Relaxed structures from a DFT study of one Ir atom on free-standing monolayer h-BN with a four-atom hole (one N and its three neighbours)

They can include metastable forms and reference structures, such as a clean host or a free molecule. Learned potentials proposed many of the starting structures, and made any amorphous part.

A slab (B33IrN35, net moment 1 μB), relaxed in r2SCAN+rVV10:
69
Lattice="14.9964 0 0 -7.4982 12.9873 0 0 0 14" pbc="T T F"
N 1.227 2.273 6.655
B 2.496 2.883 6.821
N 3.731 2.163 6.91
B 4.984 2.882 6.93
N 2.496 4.343 6.863
N 4.994 4.332 6.909
B 1.247 5.058 6.932
B 3.747 5.057 6.89
B 6.245 5.05 6.947
N 3.75 6.506 6.907
N 6.247 6.501 6.946
B 2.496 7.223 6.925
B 5 7.226 6.921
N 2.497 8.666 6.932
N 5.007 8.679 6.912
B 3.741 9.389 6.921
B 6.26 9.394 6.926
N 3.728 10.824 6.934
N 6.216 10.851 6.881
B 4.952 11.569 6.906
N 5.088 12.971 6.89
N 4.957 0.011 6.995
N 7.496 0.012 6.982
N 10.035 0.012 6.971
B 3.653 0.719 6.984
B 6.225 0.726 6.981
B 8.766 0.726 6.984
B 11.339 0.72 6.985
N 6.239 2.169 6.967
N 8.752 2.169 6.999
B -0.003 2.866 7
B 7.496 2.885 6.984
B 10.008 2.882 7.043
N -0.003 4.342 7.001
N 7.496 4.332 6.987
B 8.747 5.05 7.032
N -1.252 6.504 7.045
N 1.247 6.504 6.951
N 8.744 6.501 7.037
B -0.002 7.226 6.997
B 7.496 7.217 6.992
N -0.003 8.67 6.993
N 7.496 8.673 6.992
B -1.251 9.394 7.019
B 1.246 9.394 6.963
N -3.733 10.824 7.042
N -1.25 10.836 7.007
N 1.245 10.836 6.966
B -2.498 11.56 7.016
B -0.003 11.559 6.985
B 2.493 11.56 6.955
Ir 7.495 12.259 6.992
N 11.261 2.163 7.065
N -2.502 4.343 7.13
N 9.997 4.332 7.07
B -1.253 5.058 7.067
B 11.244 5.057 7.097
N -3.756 6.506 7.082
B -2.502 7.223 7.066
B 9.992 7.226 7.065
N -5.012 8.679 7.072
N -2.502 8.666 7.053
B -3.746 9.389 7.061
B 8.731 9.394 7.057
N -6.221 10.851 7.1
B -4.957 11.57 7.07
N -5.093 12.971 7.079
B 12.495 2.883 7.166
N -1.234 2.271 7.345

A slab (B33IrN35, net moment 1 μB), relaxed in r2SCAN+rVV10:
69
Lattice="14.9964 0 0 -7.4982 12.9873 0 0 0 14" pbc="T T F"
N 9.996 0.068 6.706
N 12.565 0.392 6.682
B 11.204 0.858 6.681
N 1.069 1.861 6.733
N 13.44 1.908 6.682
N 11.082 2.259 6.668
B -0.173 2.564 6.699
B 12.357 2.854 6.68
B 9.866 2.961 6.718
N -0.096 4.12 6.688
N 2.414 4.193 6.728
N 12.437 4.295 6.705
B -1.28 4.949 6.706
B 1.172 4.91 6.695
B 3.671 5.009 6.749
N -1.23 6.412 6.74
N 1.249 6.41 6.688
N 3.742 6.497 6.722
B 0.023 7.155 6.725
B 2.503 7.212 6.695
B 4.995 7.302 6.749
N 2.57 8.699 6.688
N 5.073 8.799 6.728
B 1.313 9.388 6.725
B 3.831 9.516 6.695
N 1.329 10.845 6.74
N 3.881 11.009 6.688
N 6.42 11.129 6.733
B 2.571 11.619 6.707
B 5.19 11.853 6.699
N 7.503 0.007 6.823
B 8.726 0.763 6.754
N 8.651 2.207 6.753
B 2.341 2.69 6.784
B 4.911 2.862 6.843
B 7.408 2.919 6.8
N 4.931 4.319 6.795
N 7.423 4.372 6.801
N 9.912 4.39 6.752
B 11.2 5.047 6.753
B 6.178 5.09 6.799
B 8.674 5.111 6.8
N 11.243 6.485 6.822
N 6.223 6.556 6.794
B -2.465 7.151 6.822
B 7.474 7.301 6.842
N 0.066 8.619 6.758
B 6.338 9.614 6.783
B 0.072 11.545 6.822
B 6.242 0.715 6.898
N 3.665 2.084 6.885
N 6.177 2.163 6.852
N 8.712 6.555 6.852
B 9.999 7.223 6.897
N -2.422 8.59 6.916
N 7.525 8.77 6.884
B -1.173 9.334 6.868
N -1.153 10.788 6.917
Ir -6.831 12.602 6.916
N -4.955 8.658 7.034
N -2.478 12.947 7.035
B 3.744 0.664 7.063
B -3.653 9.3 7.065
B 8.794 9.412 7.062
B -2.383 11.5 7.066
N -3.572 10.72 7.218
N -6.07 10.834 7.29
B -4.772 11.412 7.332
N -4.92 12.826 7.291

A slab (B33IrN35, net moment 1 μB), relaxed in r2SCAN+rVV10:
69
Lattice="14.9964 0 0 -7.4982 12.9873 0 0 0 14" pbc="T T F"
N -1.223 2.267 6.655
B 12.506 2.877 6.83
N 11.271 2.158 6.925
B 10.018 2.877 6.949
N -2.491 4.337 6.871
N 10.007 4.326 6.928
B -1.242 5.053 6.937
B 11.254 5.052 6.904
N -3.745 6.501 6.922
B -2.491 7.218 6.939
B 10.002 7.221 6.94
N -5.002 8.674 6.933
N -2.492 8.661 6.949
B -3.736 9.384 6.94
B 8.741 9.389 6.947
N -6.212 10.846 6.902
B -4.948 11.564 6.928
N -5.083 12.966 6.917
N 4.967 0.006 6.994
N 7.506 0.007 7.003
N 10.045 0.006 7.013
B 3.663 0.714 7.008
B 6.236 0.721 7.006
B 8.776 0.721 7.001
B 11.349 0.714 7.002
N 6.25 2.163 7.022
N 8.763 2.163 6.989
B 0.008 2.86 7.002
B 7.506 2.879 7.007
N 0.008 4.337 7.004
N 7.506 4.327 7.01
B 8.757 5.045 6.968
N -1.241 6.499 6.96
N 8.754 6.496 6.967
B 0.008 7.221 7.006
B 7.506 7.211 7.013
N 0.008 8.665 7.006
N 7.506 8.667 7.013
B -1.241 9.389 6.979
B 1.256 9.389 7.033
N -3.723 10.819 6.954
N -1.24 10.831 6.985
N 1.255 10.831 7.023
B -2.488 11.555 6.976
B 0.008 11.553 7.003
B 2.503 11.555 7.032
Ir 7.504 12.254 7.006
N 3.741 2.158 7.085
B 4.994 2.877 7.064
N 2.507 4.337 7.14
N 5.005 4.326 7.09
B 6.255 5.045 7.053
B 1.258 5.052 7.073
B 3.758 5.052 7.112
N 1.257 6.499 7.053
N 3.761 6.501 7.097
N 6.258 6.496 7.058
B 2.507 7.217 7.077
B 5.01 7.221 7.083
N 2.507 8.661 7.067
N 5.017 8.673 7.09
B 3.751 9.384 7.076
B 6.27 9.389 7.077
N 3.738 10.819 7.057
N 6.226 10.846 7.118
B 4.962 11.564 7.088
N 5.099 12.966 7.1
B 2.506 2.877 7.178
N 1.238 2.266 7.345
